Crystal record: HgZnGaP2 (P2/m)

This crystal was modelled from AgZnGaAs2 (P2/m; itself a randomly generated crystal) by replacing Ag by Hg, then replacing As by P.

PBE: plane-wave DFT (VASP), gave the structure
PET-OMAD-S: machine-learned potential, relaxed for itself

Computing times, on virtual CPUs of a shared server
Method | k-points | One run
PBE (VASP) | 7×10×7 | 2.2 min on 1 CPU
PET-OMAD-S | n/a | under 1 s on 1 CPU
One run is the wall time to compute the 5-atom cell from scratch, at fixed geometry with those k-points, plus any analysis of its bands, orbitals and charges, which differs between methods.

A machine-learned potential finds that this structure, once disturbed, distorts and gains at least 166 meV per atom. The density of states is a broadened average over interpolated bands, and can be 20% or more from the value at the Fermi level itself. The formation energy's elemental references include orthorhombic P.

The crystal is monoclinic (P2/m). Its primitive cell in POSCAR format:
HgZnGaP2
1.0
5.4086 0 -0.1897
0 3.5067 0
-1.1772 0 5.1614
Zn Ga P Hg
1 1 2 1
Direct
0 0 0.5
0.5 0 0
0.121 0.5 0.8623
0.879 0.5 0.1377
0.5 0.5 0.5

At 0 K, PET-OMAD-S finds it unstable, with imaginary vibration at the zone centre (down to 42i cm⁻¹). In PBE it is unstable against its elements.

Property | PBE | PET-OMAD-S
Formation energy (eV/atom) | 0.108 | 0.087
Volume per atom (Å³) | 19.42 | 18.25
Density of states at E_F (states/eV per atom) | 0.35 | n/a

It has no band gap in PBE.